Relaxed surfaces of LiSc3Ru2 (P-3m1)

Miller indices refer to the conventional cell with roughly a = 4.6 Å, c = 5.7 Å. A slab's termination, or an adsorbate's site, needn't be the most stable one. Unless it was free, the lattice is the bulk crystal's, which may come from another functional.

A (0001) slab (3 Li, 6 Ru and 9 Sc atoms), relaxed in r2SCAN with the first 8 atoms held:
18
Lattice="4.5571 0 0 -2.2786 3.9466 0 0 0 30.8448" pbc="T T F"
Li 0 0 12.085
Sc 2.279 1.316 13.105
Ru 0 2.631 13.936
Sc 0 0 14.912
Ru 2.279 1.316 15.889
Sc 0 2.631 16.72
Li 0 0 17.74
Sc 2.279 1.316 18.76
Sc 2.279 1.316 7.535
Ru 0 2.631 8.4
Sc 0 0 9.255
Ru 2.279 1.316 10.193
Sc 0 2.631 11.057
Ru 0 2.631 19.593
Sc 0 0 20.578
Ru 2.279 1.316 21.58
Sc 0 2.631 22.193
Li 0 0 23.636

A (0001) slab (6 Li, 12 Ru and 18 Sc atoms), relaxed in r2SCAN:
36
Lattice="4.5571 0 0 0 7.8932 0 0 0 31.8651" pbc="T T F"
Li 0 7.812 7.283
Sc 2.279 1.464 8.643
Sc 0 5.097 8.577
Ru 2.279 6.61 9.27
Ru 0 2.606 9.452
Sc 0 7.848 10.225
Sc 2.279 3.989 10.35
Ru 0 5.258 11.234
Ru 2.279 1.319 11.254
Sc 0 2.611 12.135
Sc 2.279 6.601 12.07
Li 2.279 3.956 13.123
Li 0 7.882 13.079
Sc 2.279 1.317 14.133
Sc 0 5.261 14.139
Ru 2.279 6.577 14.943
Ru 0 2.632 14.96
Sc 2.279 3.949 15.946
Sc 0 7.891 15.919
Ru 2.279 1.314 16.905
Ru 0 5.263 16.922
Sc 0 2.629 17.732
Sc 2.279 6.579 17.726
Li 0 7.884 18.742
Li 2.279 3.958 18.786
Sc 2.279 1.336 19.73
Sc 0 5.239 19.795
Ru 0 2.627 20.611
Ru 2.279 6.581 20.631
Sc 0 7.851 21.515
Sc 2.279 3.992 21.641
Ru 2.279 1.341 22.413
Ru 0 5.23 22.595
Sc 0 2.483 23.222
Sc 2.279 6.743 23.288
Li 2.279 4.028 24.582

A (10-10) slab (8 Li, 16 Ru and 24 Sc atoms), relaxed in r2SCAN:
48
Lattice="5.655 0 0 0 9.1143 0 0 0 30.6864" pbc="T T F"
Li 2.504 4.557 7.448
Sc 2.304 0 7.726
Sc 4.677 2.226 8.724
Sc 4.677 6.888 8.724
Ru 1.888 2.182 8.912
Ru 1.888 6.932 8.912
Sc 1.026 4.557 10.024
Ru 3.839 4.557 9.986
Ru 3.727 0 10.055
Sc 0.877 0 10.231
Li 0.002 2.323 11.385
Sc 2.859 2.285 11.387
Li 0.002 6.792 11.385
Sc 2.859 6.829 11.387
Ru 1.849 0 12.744
Ru 1.861 4.557 12.674
Sc 4.645 4.557 12.696
Sc 4.618 0 12.756
Sc 1.019 2.287 14.022
Ru 3.805 2.28 14.032
Sc 1.019 6.828 14.022
Ru 3.805 6.835 14.032
Sc 2.839 4.557 15.32
Li 5.653 4.557 15.328
Li 0.002 0 15.358
Sc 2.816 0 15.366
Ru 1.85 2.277 16.654
Sc 4.636 2.27 16.665
Ru 1.85 6.837 16.654
Sc 4.636 6.844 16.665
Sc 1.037 4.557 17.93
Ru 3.806 4.557 17.942
Sc 1.01 0 17.99
Ru 3.794 0 18.013
Li 5.653 2.235 19.301
Sc 2.796 2.272 19.299
Sc 2.796 6.842 19.299
Li 5.653 6.88 19.301
Sc 4.779 4.557 20.455
Ru 1.928 4.557 20.631
Ru 1.816 0 20.701
Sc 4.629 0 20.663
Ru 3.767 2.375 21.774
Ru 3.767 6.739 21.774
Sc 0.978 2.331 21.962
Sc 0.978 6.783 21.962
Sc 3.351 4.557 22.961
Li 3.151 0 23.238

A (10-13) slab (14 Li, 28 Ru and 42 Sc atoms), relaxed in r2SCAN:
84
Lattice="9.1143 0 0 2.2786 13.121 0 0 0 26.8066" pbc="T T F"
Li 9.117 0.104 7.27
Sc 2.54 1.618 7.994
Sc 6.58 1.621 7.994
Ru 9.112 3.083 8.189
Ru 4.56 3.291 8.281
Sc 2.176 4.667 8.277
Sc 6.945 4.664 8.274
Ru 4.56 6.311 8.775
Ru 9.115 6.328 8.817
Sc 2.327 7.827 8.93
Sc 6.785 7.816 8.902
Li 4.583 9.732 8.883
Li 9.087 9.651 8.861
Sc 6.84 11.584 9.415
Sc 2.272 11.375 9.625
Ru 4.546 12.822 9.722
Ru 9.126 12.827 9.727
Sc 9.115 1.304 9.989
Sc 4.561 1.383 10.211
Ru 2.286 2.877 10.367
Ru 6.832 2.875 10.372
Sc 9.116 4.393 10.613
Sc 4.558 4.47 10.65
Li 2.262 5.943 10.883
Li 6.852 5.936 10.872
Sc 9.097 7.635 11.124
Sc 4.573 7.654 11.145
Ru 6.831 9.223 11.132
Ru 2.28 9.186 11.202
Sc 4.597 10.806 11.587
Sc 9.07 10.787 11.56
Ru 2.28 12.4 12.013
Ru 6.835 12.419 11.973
Sc 6.861 0.84 12.249
Sc 2.254 0.851 12.237
Li 9.116 2.48 12.614
Li 4.556 2.517 12.688
Sc 2.281 4.092 13.035
Sc 6.835 4.089 13.031
Ru 4.567 5.62 13.201
Ru 9.106 5.602 13.181
Sc 2.279 7.217 13.403
Sc 6.836 7.217 13.403
Ru 4.566 8.832 13.625
Ru 9.104 8.814 13.606
Sc 2.276 10.342 13.772
Sc 6.836 10.345 13.775
Li 9.115 11.917 14.118
Li 4.555 11.955 14.192
Sc 4.531 0.473 14.557
Sc 9.139 0.463 14.569
Ru 2.277 2.034 14.794
Ru 6.836 2.016 14.834
Sc 4.602 3.647 15.246
Sc 9.074 3.628 15.22
Ru 2.277 5.248 15.605
Ru 6.84 5.211 15.674
Sc 4.574 6.799 15.683
Sc 9.098 6.78 15.662
Li 2.295 8.492 15.924
Li 6.819 8.498 15.934
Sc 4.556 10.041 16.194
Sc 9.114 9.964 16.156
Ru 2.272 11.558 16.44
Ru 6.839 11.56 16.435
Sc 9.111 13.051 16.596
Sc 2.278 0.009 16.817
Ru 4.546 1.607 17.08
Ru 9.125 1.612 17.085
Sc 2.285 3.06 17.182
Sc 6.831 2.851 17.392
Li 9.088 4.702 17.924
Li 4.584 4.783 17.945
Sc 2.23 6.607 17.876
Sc 6.886 6.618 17.904
Ru 4.557 8.107 17.99
Ru 9.111 8.123 18.031
Sc 2.381 9.767 18.53
Sc 6.726 9.77 18.532
Ru 9.111 11.143 18.525
Ru 4.559 11.351 18.618
Sc 7.092 12.813 18.813
Sc 11.132 12.816 18.812
Li 2.276 1.21 19.537

A (10-12) slab (5 Li, 10 Ru and 15 Sc atoms), relaxed in r2SCAN:
30
Lattice="4.5571 0 0 0 9.7099 0 0 0 24.2203" pbc="T T F"
Li 0 3.376 7.341
Sc 2.279 8.168 7.468
Sc 2.279 1.598 7.606
Ru 0 0.094 7.726
Sc 2.279 5.197 7.659
Ru 0 6.636 7.654
Ru 2.279 3.311 9.607
Sc 0 1.755 9.838
Sc 0 4.987 9.764
Ru 2.279 6.64 9.831
Sc 0 8.189 9.831
Li 2.279 0.047 9.854
Sc 2.279 4.905 11.976
Ru 0 0.104 12.145
Sc 2.279 1.732 12.11
Ru 0 3.36 12.076
Li 0 6.587 12.11
Sc 2.279 8.269 12.244
Sc 0 1.709 14.383
Li 2.279 3.417 14.367
Sc 0 4.985 14.389
Ru 2.279 6.534 14.389
Sc 0 8.187 14.456
Ru 2.279 0.153 14.614
Ru 0 3.37 16.495
Sc 2.279 1.866 16.614
Ru 0 6.538 16.567
Sc 2.279 7.976 16.562
Sc 2.279 5.006 16.753
Li 0 0.088 16.88
